Relaxed point defects in CaMg15Ge16AsN31 (P1)

Each is one defect in a periodic cell, named by the atoms that it adds and removes. Nearby atoms may have rearranged, and its site needn't be the most stable one. Unless it was free, the lattice is the bulk crystal's, which may come from another functional.

One Ge vacancy (AsCaGe15Mg15N31), relaxed in r2SCAN:
63
Lattice="10.1371 -0.0002 -0.0003 1.325 5.2762 -8.5848 -7.4459 -1.6043 17.1701" pbc="T T T"
Ge 3.649 4.081 -6.489
N 2.265 4.297 -5.213
Mg 5.8 2.779 -4.272
N 6.775 4.675 -4.315
Mg 8.74 4.093 -3.876
Mg 3.19 4.37 -3.274
N 4.426 2.761 -2.682
Ge 8.032 1.438 -2.235
N 9.133 2.977 -2.143
N 1.658 4.443 -1.854
Ge 0.806 2.777 -1.802
Ge 5.445 3.023 -1.15
N 6.709 1.647 -0.883
Mg -1.789 4.277 -0.72
Ca 0.037 0.123 0.01
N 1.167 2.24 -0.004
Mg 2.536 4.248 -0.01
Mg 3.099 1.373 0.315
N 4.277 3.166 0.338
Mg 7.474 1.742 1.108
N -1.468 3.516 1.241
Ge 0.347 3.082 1.497
N 8.644 0.169 1.802
N 3.389 0.349 2.089
Ge 4.969 3.339 2.087
Ge 5.178 0.159 2.582
N 5.982 1.856 2.551
N 0.585 2.038 3.016
Ge -0.338 0.411 3.235
N 3.614 3.54 3.364
Mg 2.591 1.675 3.499
Mg -2.995 1.958 4.306
N -2.061 3.86 4.278
N -1.476 0.532 4.711
Mg -0.035 3.206 4.669
N 3.025 0.85 5.316
Mg 4.491 3.51 5.303
Ge 4.777 0.387 5.709
N 5.796 1.959 5.915
Ge -0.688 0.679 6.408
N 0.432 2.152 6.439
N 2.942 3.636 6.633
Ge 2.314 1.814 6.846
N 5.044 -0.638 7.26
Ge -3.321 2.19 7.458
N -2.04 0.836 7.715
Mg -0.395 3.436 7.859
Mg 4.404 0.532 8.834
N -4.458 2.194 8.953
Mg -1.256 0.94 9.683
N -0.132 2.734 9.887
As 1.673 2.185 10.121
N 0.03 -0.608 10.227
N 4.74 -0.42 10.686
Ge -3.594 -0.66 11.149
N -2.755 1.012 11.15
Ge 1.008 -0.366 11.796
N 1.904 1.285 11.758
Mg -6.21 0.85 12.16
N -0.197 -0.295 13.226
N -5.831 0.038 14.103
Ge -4.013 -0.428 14.341
N -3.746 -1.436 15.896
